Relaxed structures: InAs/InAs0.8125P0.1875 on InP0.75Sb0.25(001)

Each layer is strained to the substrate's lattice, and an alloy is one quasirandom cell.

Bulk InAs, strained in its (001) plane (InAs), relaxed in r2SCAN+rVV10:
{"group": "I-4m2", "cell": {"a": 4.275, "c": 6.134}, "sites": [["As", "2b", 0, 0, 0.5], ["In", "2d", 0, 0.5, 0.75]]}

Bulk InAs0.8125P0.1875, strained in its (001) plane (InAs0.8125P0.1875), relaxed in r2SCAN+rVV10:
{"group": "Pmm2", "cell": {"a": 8.55, "b": 8.55, "c": 12.098}, "sites": [["As", "1a", 0, 0, 0.4376], ["As", "1a", 0, 0, 0.9372], ["As", "1b", 0, 0.5, 0.4372], ["As", "1b", 0, 0.5, 0.9372], ["As", "1c", 0.5, 0, 0.4379], ["As", "4i", 0.2526, 0.2507, 0.6885], ["As", "4i", 0.253, 0.2511, 0.1864], ["In", "2e", 0.251, 0, 0.3114], ["In", "2e", 0.256, 0, 0.8147], ["In", "2f", 0.2553, 0.5, 0.8155], ["In", "2f", 0.2557, 0.5, 0.3145], ["In", "2g", 0, 0.2503, 0.5644], ["In", "2g", 0, 0.2507, 0.0635], ["In", "2h", 0.5, 0.25, 0.0565], ["In", "2h", 0.5, 0.2551, 0.5597], ["P", "1c", 0.5, 0, 0.9377], ["P", "1d", 0.5, 0.5, 0.4374], ["P", "1d", 0.5, 0.5, 0.9378]]}

A superlattice of the two layers (44 As, 48 In and 4 P atoms), relaxed in r2SCAN:
96
Lattice="8.5503 0 0 0 8.5503 0 0 0 36.5482" pbc="T T T"
In 0 4.279 0.769
In 4.275 4.316 0.751
In 0 8.546 0.769
In 4.275 8.51 0.751
As 2.143 4.284 2.292
As 6.408 4.284 2.292
As 2.143 8.542 2.292
As 6.408 8.542 2.292
In 2.145 2.138 3.815
In 6.405 2.138 3.815
In 2.136 6.413 3.832
In 6.414 6.413 3.832
As 0 2.138 5.343
As 4.275 2.138 5.357
As 0 6.413 5.363
As 4.275 6.413 5.361
In 0 0.004 6.887
In 4.275 0.001 6.89
In 0 4.271 6.887
In 4.275 4.274 6.89
As 2.137 0.001 8.421
As 6.414 0.001 8.421
As 2.137 4.274 8.421
As 6.414 4.274 8.421
In 2.138 2.138 9.954
In 6.413 2.138 9.954
In 2.137 6.413 9.952
In 6.413 6.413 9.952
As 0 2.138 11.484
As 4.275 2.138 11.486
As 0 6.413 11.484
As 4.275 6.413 11.487
In 0 0 13.015
In 4.275 0.001 13.019
In 0 4.275 13.015
In 4.275 4.274 13.019
As 2.136 0.002 14.549
As 6.415 0.002 14.549
As 2.136 4.273 14.549
As 6.415 4.273 14.549
In 2.128 2.138 16.085
In 6.422 2.138 16.085
In 2.134 6.413 16.076
In 6.417 6.413 16.076
As 0 2.138 17.632
As 4.275 2.138 17.604
As 0 6.413 17.608
As 4.275 6.413 17.601
In 4.275 -0.001 19.133
In 4.275 4.276 19.133
In 0 4.287 19.154
In 0 8.538 19.154
As 2.145 4.286 20.675
As 6.405 4.286 20.675
As 2.145 8.539 20.675
As 6.405 8.539 20.675
In 2.135 2.138 22.185
In 6.415 2.138 22.185
In 2.177 6.413 22.225
In 6.373 6.413 22.225
As 0 2.138 23.721
As 4.275 2.138 23.703
As 0 6.413 23.718
P 4.275 6.413 23.701
In 4.275 4.318 25.182
In 4.275 8.507 25.182
In 0 4.277 25.252
In 0 8.548 25.252
As 2.163 4.281 26.746
As 6.388 4.281 26.746
As 2.163 8.544 26.746
As 6.388 8.544 26.746
In 2.19 2.138 28.271
In 6.361 2.138 28.271
In 2.184 6.413 28.28
In 6.366 6.413 28.28
As 0 2.138 29.753
P 4.275 2.138 29.758
As 0 6.413 29.751
P 4.275 6.413 29.759
In 4.275 0 31.193
In 4.275 4.275 31.193
In 0 4.282 31.281
In 0 8.544 31.281
As 2.166 4.286 32.766
As 6.385 4.286 32.766
As 2.166 8.539 32.766
As 6.385 8.539 32.766
In 2.151 2.138 34.274
In 6.399 2.138 34.274
In 2.197 6.413 34.318
In 6.353 6.413 34.318
As 0 2.138 35.789
As 4.275 2.138 35.817
As 0 6.413 35.782
P 4.275 6.413 35.819
